Relaxed structures from a DFT study of the reaction NH3* → NH2* + H* on Ir(111) precovered with 5.8 NH per nm²

They can include metastable forms and reference structures, such as a clean host or a free molecule. Learned potentials proposed many of the starting structures, and made any amorphous part.

A slab (H6Ir96N6), relaxed in rev-vdW-DF2 with the first 64 atoms held:
108
Lattice="10.9144 0 0 -5.4572 9.4522 0 0 0 27.5" pbc="T T F"
Ir 1.364 0.788 6
Ir 4.093 0.788 6
Ir 6.822 0.788 6
Ir 9.55 0.788 6
Ir 0 3.151 6
Ir 2.729 3.151 6
Ir 5.457 3.151 6
Ir 8.186 3.151 6
Ir -1.364 5.514 6
Ir 1.364 5.514 6
Ir 4.093 5.514 6
Ir 6.822 5.514 6
Ir -2.729 7.877 6
Ir 0 7.877 6
Ir 2.729 7.877 6
Ir 5.457 7.877 6
Ir 0 0 8.228
Ir 2.729 0 8.228
Ir 5.457 0 8.228
Ir 8.186 0 8.228
Ir -1.364 2.363 8.228
Ir 1.364 2.363 8.228
Ir 4.093 2.363 8.228
Ir 6.822 2.363 8.228
Ir -2.729 4.726 8.228
Ir 0 4.726 8.228
Ir 2.729 4.726 8.228
Ir 5.457 4.726 8.228
Ir -4.093 7.089 8.228
Ir -1.364 7.089 8.228
Ir 1.364 7.089 8.228
Ir 4.093 7.089 8.228
Ir 0 1.575 10.456
Ir 2.729 1.575 10.456
Ir 5.457 1.575 10.456
Ir 8.186 1.575 10.456
Ir -1.364 3.938 10.456
Ir 1.364 3.938 10.456
Ir 4.093 3.938 10.456
Ir 6.822 3.938 10.456
Ir -2.729 6.301 10.456
Ir 0 6.301 10.456
Ir 2.729 6.301 10.456
Ir 5.457 6.301 10.456
Ir -4.093 8.665 10.456
Ir -1.364 8.665 10.456
Ir 1.364 8.665 10.456
Ir 4.093 8.665 10.456
Ir 1.364 0.788 12.684
Ir 4.093 0.788 12.684
Ir 6.822 0.788 12.684
Ir 9.55 0.788 12.684
Ir 0 3.151 12.684
Ir 2.729 3.151 12.684
Ir 5.457 3.151 12.684
Ir 8.186 3.151 12.684
Ir -1.364 5.514 12.684
Ir 1.364 5.514 12.684
Ir 4.093 5.514 12.684
Ir 6.822 5.514 12.684
Ir -2.729 7.877 12.684
Ir 0 7.877 12.684
Ir 2.729 7.877 12.684
Ir 5.457 7.877 12.684
Ir 5.458 0.006 14.88
Ir 4.094 2.35 14.912
Ir -1.354 2.366 14.903
Ir 1.37 2.369 14.895
Ir 6.824 2.353 14.901
Ir 0.004 4.723 14.878
Ir 2.743 4.718 14.901
Ir 5.464 4.731 14.895
Ir 8.179 4.718 14.906
Ir -4.08 7.093 14.92
Ir -1.354 7.09 14.92
Ir 1.359 7.089 14.92
Ir 4.089 7.083 14.902
Ir -2.726 9.435 14.926
Ir 2.728 9.436 14.91
Ir 5.456 9.451 14.886
Ir 8.291 1.549 17.063
Ir 2.696 1.588 17.105
Ir 1.416 3.926 17.143
Ir 4.126 3.925 17.125
Ir 6.818 3.933 17.126
Ir -2.719 6.271 17.124
Ir 2.749 6.275 17.125
Ir 5.459 6.303 17.113
Ir -1.332 8.662 17.133
Ir 1.398 8.687 17.14
Ir -0.009 1.637 17.171
Ir 5.481 1.559 17.25
Ir -1.397 3.875 17.162
Ir 4.045 8.648 17.167
Ir 0.009 6.288 17.263
Ir -4.036 8.626 17.293
N 1.367 0.863 18.427
N 5.481 3.2 18.444
N -1.432 5.444 18.434
N 1.457 5.47 18.438
N 5.39 7.827 18.426
N 0.019 9.373 18.452
H 5.367 7.793 19.45
H 1.375 0.896 19.451
H 5.478 3.232 19.467
H -1.45 5.441 19.457
H 1.475 5.456 19.461
H 0.03 9.354 19.476
